Relaxed structures: R-3m CuAlO2(01-12) on R-3m CuGaO2(01-12)

1 cell of CuAlO2(01-12) on 1 of CuGaO2(01-12), with [2-1-10] along [2-1-10]; the film is strained by +4.4% and +1.6% in the plane and −1.7% along its normal. The learned potential PET-MAD placed the film on the substrate, for up to three pairs of terminations. DFT then relaxed up to 6 Å on each side of the interface, with the rest of the substrate held and the rest of the film rigid, and the same atoms of each slab alone.

The interface (8 Al, 17 Cu, 9 Ga and 34 O atoms), relaxed in r2SCAN+rVV10:
68
Lattice="2.96 0 0 0 5.9763 0 0 0 53.76" pbc="T T F"
O 2.959 1.851 7.316
Cu 0.001 0.082 7.886
Ga 1.479 2.864 7.903
O 0.001 4.229 8.271
O 1.481 2.615 9.821
Cu 1.483 0.838 10.321
Ga 0 3.848 10.255
O 1.481 5.037 10.794
O 0 3.352 12.193
Cu 0 1.578 12.723
Ga 1.48 4.566 12.723
O 0 5.78 13.252
O 1.48 4.085 14.65
Cu 1.48 2.311 15.179
Ga 0 5.299 15.179
O 1.48 0.537 15.709
O 0 4.818 17.106
Ga 1.48 0.056 17.636
Cu 0 3.044 17.636
O 0 1.27 18.165
O 1.48 5.551 19.563
Ga 0 0.789 20.092
Cu 1.48 3.777 20.092
O 1.48 2.003 20.621
O 0 0.308 22.019
Ga 1.48 1.522 22.548
Cu 0 4.51 22.548
O 0 2.736 23.071
O 1.48 1.046 24.468
Ga 0 2.26 24.994
Cu 1.48 5.25 24.994
O 1.48 3.477 25.518
O 0 1.783 26.912
Cu 0 0.008 27.439
Ga 1.48 3 27.439
O 0 4.21 27.979
O 1.48 2.578 29.362
Cu 1.481 0.766 29.813
Al 0 3.759 29.815
O 1.48 4.931 30.283
O 0 3.355 31.649
Cu 0.001 1.541 32.128
Al 1.48 4.525 32.121
O 0 5.702 32.597
O 1.48 4.112 33.946
Cu 1.48 2.295 34.43
Al 0 5.283 34.43
O 1.482 0.477 34.932
O 0 4.807 36.246
Al 1.48 0.001 36.747
Cu 0 2.989 36.747
O 0.002 1.171 37.249
O 1.48 5.502 38.564
Al 0 0.695 39.065
Cu 1.48 3.683 39.064
O 1.482 1.865 39.567
O 0 0.219 40.881
Al 1.48 1.389 41.382
Cu 0 4.377 41.382
O 0.001 2.555 41.863
O 1.479 0.981 43.228
Al 2.959 2.142 43.704
Cu 1.481 5.148 43.662
O 1.48 3.329 44.101
O 2.958 1.808 45.609
Al 1.48 3.144 45.923
Cu 0 5.928 45.989
O 0.001 4.114 46.438

The strained slab of R-3m CuAlO2(01-12) alone (8 Al, 8 Cu and 16 O atoms), relaxed in r2SCAN+rVV10:
32
Lattice="2.96 0 0 0 5.9763 0 0 0 30.24" pbc="T T F"
O 1.48 2.571 6.597
Cu 1.48 0.761 7.062
Al 0 3.537 7.115
O 1.48 4.876 7.42
O 0 3.354 8.927
Al 1.48 4.543 9.323
Cu 0 1.536 9.374
O 0 5.699 9.797
O 1.48 4.123 11.159
Cu 1.48 2.3 11.642
Al 0 5.288 11.642
O 1.481 0.482 12.144
O 2.96 4.812 13.459
Al 1.48 0.006 13.96
Cu 0 2.994 13.959
O 0.001 1.176 14.462
O 1.48 5.506 15.776
Al 0 0.7 16.277
Cu 1.48 3.688 16.276
O 1.481 1.87 16.779
O 2.96 0.224 18.093
Al 1.48 1.394 18.594
Cu 0 4.382 18.594
O 0.001 2.559 19.075
O 1.479 0.986 20.44
Al 2.958 2.147 20.916
Cu 1.481 5.153 20.875
O 1.48 3.334 21.313
O 2.958 1.813 22.822
Al 1.48 3.149 23.135
Cu 0 5.933 23.201
O 0.001 4.119 23.65
